Relaxed structures: BeP2

In BeP2 at 5 GPa, every P atom was replaced by As or Sb. Each began in the structure of BeP2, and the atoms and the lattice relaxed at 5 GPa within its symmetry.

BeP2 (P21/c), at 5 GPa, relaxed in PBEsol (VASP):
{"group": "P2_1/c", "cell": {"a": 8.002, "b": 6.736, "c": 6.916, "beta": 102.47}, "sites": [["Be", "4e", 0.093, 0.2499, 0.398], ["Be", "4e", 0.3885, 0.5965, 0.2225], ["P", "4e", 0.0542, 0.7461, 0.8888], ["P", "4e", 0.2378, 0.5116, 0.428], ["P", "4e", 0.2415, 0.5087, 0.941], ["P", "4e", 0.3919, 0.5825, 0.7217]]}

BeAs2 (P21/c), at 5 GPa, relaxed in HSE06 (VASP):
{"group": "P2_1/c", "cell": {"a": 8.458, "b": 7.118, "c": 7.357, "beta": 102.55}, "sites": [["As", "4e", 0.0451, 0.7473, 0.8862], ["As", "4e", 0.2406, 0.5065, 0.4228], ["As", "4e", 0.2423, 0.5035, 0.9473], ["As", "4e", 0.4001, 0.5876, 0.7244], ["Be", "4e", 0.0944, 0.2486, 0.8987], ["Be", "4e", 0.386, 0.5961, 0.2216]]}

BeAs2 (P21/c), at 5 GPa, relaxed in PBEsol (VASP):
{"group": "P2_1/c", "cell": {"a": 8.425, "b": 7.117, "c": 7.355, "beta": 102.6}, "sites": [["As", "4e", 0.043, 0.747, 0.8856], ["As", "4e", 0.2412, 0.5057, 0.4209], ["As", "4e", 0.2429, 0.5023, 0.949], ["As", "4e", 0.4024, 0.5879, 0.7247], ["Be", "4e", 0.0951, 0.2483, 0.8989], ["Be", "4e", 0.3863, 0.5983, 0.2213]]}

BeAs2 (P21/c), at 5 GPa, relaxed in r2SCAN (VASP):
{"group": "P2_1/c", "cell": {"a": 8.477, "b": 7.145, "c": 7.384, "beta": 102.57}, "sites": [["As", "4e", 0.0449, 0.7469, 0.8862], ["As", "4e", 0.2406, 0.5063, 0.4225], ["As", "4e", 0.2425, 0.5031, 0.9474], ["As", "4e", 0.4007, 0.5873, 0.7244], ["Be", "4e", 0.0942, 0.2485, 0.8986], ["Be", "4e", 0.386, 0.5965, 0.2215]]}

BeSb2 (P21/c), at 5 GPa, relaxed in HSE06 (VASP):
{"group": "P2_1/c", "cell": {"a": 9.302, "b": 7.855, "c": 8.128, "beta": 102.63}, "sites": [["Be", "4e", 0.1018, 0.248, 0.901], ["Be", "4e", 0.3849, 0.5911, 0.2206], ["Sb", "4e", 0.0307, 0.75, 0.3821], ["Sb", "4e", 0.2432, 0.5002, 0.954], ["Sb", "4e", 0.2446, 0.5014, 0.4175], ["Sb", "4e", 0.4117, 0.601, 0.7282]]}

BeSb2 (P21/c), at 5 GPa, relaxed in PBEsol (VASP):
{"group": "P2_1/c", "cell": {"a": 9.233, "b": 7.855, "c": 8.121, "beta": 102.7}, "sites": [["Be", "4e", 0.1031, 0.2478, 0.9012], ["Be", "4e", 0.3848, 0.5931, 0.2202], ["Sb", "4e", 0.0281, 0.7494, 0.8816], ["Sb", "4e", 0.2441, 0.0006, 0.4549], ["Sb", "4e", 0.2453, 0.5013, 0.4163], ["Sb", "4e", 0.4148, 0.6025, 0.7285]]}

BeSb2 (P21/c), at 5 GPa, relaxed in r2SCAN (VASP):
{"group": "P2_1/c", "cell": {"a": 9.333, "b": 7.905, "c": 8.173, "beta": 102.64}, "sites": [["Be", "4e", 0.102, 0.248, 0.9008], ["Be", "4e", 0.3843, 0.5913, 0.2204], ["Sb", "4e", 0.0302, 0.7494, 0.8822], ["Sb", "4e", 0.2437, 0.0003, 0.4537], ["Sb", "4e", 0.2445, 0.5014, 0.4175], ["Sb", "4e", 0.4131, 0.6015, 0.7282]]}
